Relaxed structures from a DFT study of Ga on Al's site in InAl7N8 (Cm)

They can include metastable forms and reference structures, such as a clean host or a free molecule. Learned potentials proposed many of the starting structures, and made any amorphous part.

A periodic cell (Al27GaIn4N32, charge +2), relaxed in HSE06:
64
Lattice="-5.0701 6.3149 5.4776 5.0701 6.3149 -5.4776 -5.1002 6.3149 -5.4806" pbc="T T T"
Al -0.02 11.024 -8.206
N -0.751 9.483 -7.419
N -0.45 12.628 -7.237
Al -2.531 9.216 -7.124
Ga -2.325 12.628 -7.066
In 0.03 9.47 -5.459
N 2.125 9.443 -5.438
Al -5.139 9.473 -5.434
N -3.18 9.462 -5.421
Al -5.139 15.783 -5.434
N -3.18 15.794 -5.421
N -3.009 12.627 -5.331
Al 2.55 7.787 -4.637
N -0.695 7.777 -4.503
Al -2.561 7.864 -4.487
N -5.764 7.983 -4.463
N -5.737 10.934 -4.457
Al -2.534 11.024 -4.476
N -0.659 11.144 -4.459
Al -2.535 14.231 -4.476
N -5.737 14.321 -4.457
N -5.764 17.273 -4.462
N 1.732 5.438 -2.959
N 1.732 7.185 -2.96
N -3.194 4.708 -2.693
Al -0.127 4.847 -2.744
Al -0.127 7.778 -2.745
Al -5.091 7.916 -2.728
N -3.194 7.917 -2.692
Al -5.082 11.033 -2.73
N -3.176 11 -2.703
Al -0.027 11.049 -2.716
Al -5.082 14.223 -2.73
N -3.176 14.255 -2.703
N -0.7 12.627 -1.972
N -0.834 6.312 -1.899
N -5.821 9.458 -1.942
Al -2.592 12.627 -1.9
Al -2.484 3.165 -1.809
N -0.535 3.201 -1.827
Al -2.686 6.312 -1.772
N -0.534 9.423 -1.827
Al -2.484 9.46 -1.81
Al -7.581 12.628 -1.828
N -5.679 12.628 -1.844
Al -7.6 9.727 -1.646
N -3.168 12.627 -0.132
In -0.008 6.313 0.002
In -5.04 9.47 0.019
N -2.945 9.496 0.039
In -10.15 12.627 -0.024
N -8.057 12.627 -0.001
Al -5.111 12.628 -0.005
Al -5.036 6.312 0.119
N -3.13 6.313 0.097
Al -2.52 11.152 0.841
Al -2.502 4.716 0.97
N -5.729 7.796 1.018
Al -2.502 7.909 0.97
Al -7.63 11.076 0.991
N -5.765 11.163 0.975
N -3.176 4.747 2.774
Al -5.097 7.891 2.761
N -3.176 7.879 2.774

A periodic cell (Al27GaIn4N32, charge -2), relaxed in HSE06:
64
Lattice="-5.0701 6.3149 5.4776 5.0701 6.3149 -5.4776 -5.1002 6.3149 -5.4806" pbc="T T T"
Al -0.012 11.065 -8.183
Ga -2.472 12.616 -7.555
N -0.754 9.487 -7.439
Al 2.553 9.433 -7.307
Al -2.665 9.478 -7.324
Al -2.665 15.762 -7.322
Al -0.052 6.308 -5.457
N 1.896 6.307 -5.459
In 5.034 6.309 -5.461
N -3.18 9.487 -5.477
In 0.003 9.475 -5.485
N 2.105 9.472 -5.475
N -3.009 12.621 -5.499
N -3.179 15.757 -5.475
Al -5.124 9.465 -5.447
Al -5.123 15.776 -5.447
Al -2.578 7.906 -4.557
Al -2.562 11.072 -4.551
Al -2.562 14.17 -4.551
N -0.72 7.779 -4.533
Al 2.519 7.877 -4.479
N -5.754 8.012 -4.46
N -5.728 10.931 -4.47
N -0.668 11.156 -4.456
N -5.728 14.312 -4.47
N -5.752 17.231 -4.462
N -3.137 4.606 -2.776
N 1.674 4.558 -2.813
Al -0.162 4.721 -2.753
Al -0.16 7.891 -2.752
N -3.134 8.008 -2.778
N 1.68 8.046 -2.808
Al -5.075 7.872 -2.708
Al -5.108 11.014 -2.729
N -3.199 11.048 -2.72
Al -0.022 11.053 -2.711
Al -5.109 14.229 -2.728
N -3.2 14.196 -2.72
N -0.837 6.306 -1.983
N -5.824 9.443 -1.959
N -0.725 12.621 -1.952
N -0.629 3.112 -1.792
Al -2.848 6.307 -1.803
Al -2.515 9.496 -1.83
N -0.627 9.501 -1.792
Al -7.604 12.621 -1.818
N -5.682 12.621 -1.83
Al -2.618 12.622 -1.826
N -4.839 6.312 -1.708
In -0.016 6.306 -0.067
In -5.065 9.455 -0.005
N -2.962 9.456 0.001
N -8.099 12.622 0.003
Al -4.967 6.307 0.12
N -3.029 6.306 0.189
Al -7.648 11.024 0.922
N -5.791 11.151 0.944
Al -2.499 4.71 0.997
N -5.738 7.773 1.023
Al -2.499 7.902 0.996
Al -2.549 11.051 0.999
N -3.175 4.755 2.796
Al -5.092 7.875 2.768
N -3.176 7.856 2.794

A periodic cell (Al27GaIn4N32), relaxed in DD-RSH-CAM:
64
Lattice="-5.0701 6.3149 5.4776 5.0701 6.3149 -5.4776 -5.1002 6.3149 -5.4806" pbc="T T T"
Al -0.026 11.028 -8.207
N -0.736 9.476 -7.437
Al -2.627 9.466 -7.31
Ga -2.514 12.63 -7.307
N -0.543 12.631 -7.292
Al -2.627 15.795 -7.309
N -2.989 6.315 -5.474
N -3.17 9.475 -5.453
In -0.008 9.475 -5.484
N 2.099 9.477 -5.476
N -3.171 15.786 -5.454
Al -0.041 6.314 -5.44
N 1.916 6.316 -5.45
Al -5.126 9.473 -5.441
N -3.004 12.632 -5.427
Al -0.026 12.63 -5.431
Al -5.127 15.788 -5.441
N -0.674 7.786 -4.474
Al -2.549 7.891 -4.531
Al 2.535 7.904 -4.531
N -5.756 8.001 -4.468
N -5.758 10.94 -4.467
Al -2.552 11.052 -4.516
N -0.671 11.16 -4.467
Al -2.55 14.211 -4.515
N -5.757 14.321 -4.467
N -5.756 17.261 -4.468
N -3.181 4.717 -2.72
Al -0.033 4.749 -2.729
N 1.875 4.717 -2.738
Al -5.094 7.918 -2.73
N -3.179 7.915 -2.72
Al -0.031 7.881 -2.731
N 1.877 7.914 -2.738
Al -5.109 11.031 -2.725
N -3.192 11.03 -2.709
Al -0.023 11.071 -2.724
Al -5.108 14.23 -2.726
N -3.191 14.23 -2.709
N -0.717 6.316 -1.961
N -5.806 9.469 -1.96
N -0.722 12.63 -1.959
Al -2.505 3.159 -1.825
N -0.588 3.154 -1.815
Al -2.612 6.316 -1.829
Al -2.504 9.473 -1.823
N -0.588 9.476 -1.815
Al -7.59 12.631 -1.826
N -5.669 12.631 -1.819
Al -2.612 12.629 -1.828
N -3.145 6.316 0.032
In -0.006 6.315 -0.001
In -5.079 9.473 -0.006
N -2.972 9.468 0.003
Al -2.536 11.042 0.948
Al -7.62 11.054 0.947
Al -2.534 4.732 0.957
N -5.739 7.786 1.01
Al -2.533 7.898 0.957
N -5.745 11.159 1.005
N -3.175 4.759 2.767
Al -5.092 7.875 2.754
N -3.175 7.872 2.766
In -5.066 6.315 5.47

A periodic cell (Al27GaIn4N32, charge +2), relaxed in DD-RSH-CAM:
64
Lattice="-5.0701 6.3149 5.4776 5.0701 6.3149 -5.4776 -5.1002 6.3149 -5.4806" pbc="T T T"
Al -0.021 11.023 -8.204
N -0.748 9.479 -7.418
N -0.454 12.628 -7.237
Al -2.522 9.199 -7.116
Ga -2.334 12.628 -7.078
N -2.987 6.312 -5.479
In 0.029 9.47 -5.454
N 2.126 9.442 -5.439
Al -5.14 9.473 -5.433
N -3.176 9.459 -5.42
Al -5.14 15.783 -5.433
N -3.177 15.796 -5.42
N -3.008 12.627 -5.334
Al 2.55 7.786 -4.641
N -0.698 7.773 -4.502
Al -2.56 7.861 -4.484
N -5.766 7.985 -4.461
N -5.738 10.932 -4.455
Al -2.532 11.027 -4.477
N -0.657 11.147 -4.456
Al -2.532 14.228 -4.477
N -5.738 14.324 -4.455
N -5.766 17.27 -4.46
N 1.726 5.438 -2.97
N 1.726 7.185 -2.97
N -3.195 4.709 -2.692
Al -0.13 4.851 -2.747
Al -0.13 7.773 -2.748
Al -5.092 7.918 -2.727
N -3.196 7.916 -2.692
Al -5.081 11.034 -2.732
N -3.175 11.002 -2.706
Al -0.026 11.05 -2.716
Al -5.081 14.222 -2.732
N -3.175 14.253 -2.706
N -0.699 12.627 -1.973
N -0.836 6.312 -1.901
N -5.818 9.462 -1.94
Al -2.589 12.627 -1.901
Al -2.487 3.165 -1.81
N -0.537 3.202 -1.828
Al -2.684 6.312 -1.772
N -0.537 9.423 -1.828
Al -2.486 9.461 -1.81
Al -7.579 12.628 -1.826
N -5.679 12.628 -1.843
Al -7.591 9.743 -1.638
N -3.164 12.627 -0.136
In -0.01 6.313 0.004
In -5.041 9.47 0.024
N -2.944 9.497 0.038
In -10.152 12.627 -0.022
Al -5.111 12.628 -0.003
Al -5.037 6.312 0.119
N -3.13 6.313 0.098
Al -2.52 11.153 0.837
Al -2.501 4.713 0.97
N -5.727 7.793 1.021
Al -2.501 7.912 0.971
Al -7.63 11.079 0.994
N -5.768 11.167 0.976
N -3.174 4.749 2.777
Al -5.096 7.89 2.762
N -3.174 7.877 2.777

A periodic cell (Al27GaIn4N32, charge -2), relaxed in DD-RSH-CAM:
64
Lattice="-5.0701 6.3149 5.4776 5.0701 6.3149 -5.4776 -5.1002 6.3149 -5.4806" pbc="T T T"
Al -0.008 11.064 -8.186
Ga -2.5 12.616 -7.542
N -0.753 9.488 -7.441
Al -2.664 9.475 -7.326
Al -2.664 15.765 -7.324
Al -0.055 6.308 -5.457
N 1.895 6.307 -5.459
In 5.031 6.309 -5.459
N -3.177 9.487 -5.478
In 0.001 9.475 -5.485
N 2.106 9.474 -5.476
N -3.014 12.621 -5.486
N -3.176 15.756 -5.475
Al -5.124 9.466 -5.446
Al -5.123 15.776 -5.446
Al -2.575 7.905 -4.557
N -0.72 7.778 -4.532
Al 2.522 7.881 -4.481
N -5.752 8.015 -4.46
N -5.73 10.927 -4.469
Al -2.56 11.071 -4.547
N -0.668 11.159 -4.455
Al -2.56 14.171 -4.547
N -5.73 14.315 -4.469
N -5.75 17.227 -4.462
N -3.134 4.607 -2.777
N 1.677 4.556 -2.815
Al -0.159 4.72 -2.756
Al -0.157 7.892 -2.755
N -3.132 8.008 -2.778
N 1.682 8.048 -2.81
Al -5.071 7.873 -2.71
Al -5.109 11.013 -2.73
N -3.199 11.047 -2.716
Al -0.023 11.055 -2.712
Al -5.11 14.23 -2.729
N -3.2 14.197 -2.716
N -0.833 6.306 -1.987
N -5.823 9.442 -1.961
N -0.726 12.621 -1.953
Al -2.514 3.119 -1.829
N -0.628 3.113 -1.794
Al -2.849 6.307 -1.805
Al -2.513 9.494 -1.83
N -0.626 9.501 -1.794
Al -7.605 12.621 -1.817
N -5.684 12.621 -1.831
Al -2.618 12.622 -1.826
N -4.839 6.312 -1.709
In -0.024 6.306 -0.061
In -5.066 9.455 -0.005
N -2.962 9.454 0
N -8.098 12.622 0.003
Al -4.964 6.307 0.118
N -3.027 6.306 0.188
Al -7.646 11.025 0.921
N -5.791 11.153 0.945
Al -2.498 4.711 0.996
N -5.738 7.769 1.024
Al -2.498 7.901 0.995
Al -2.547 11.047 0.996
N -3.176 4.756 2.795
Al -5.094 7.873 2.768
N -3.176 7.855 2.794
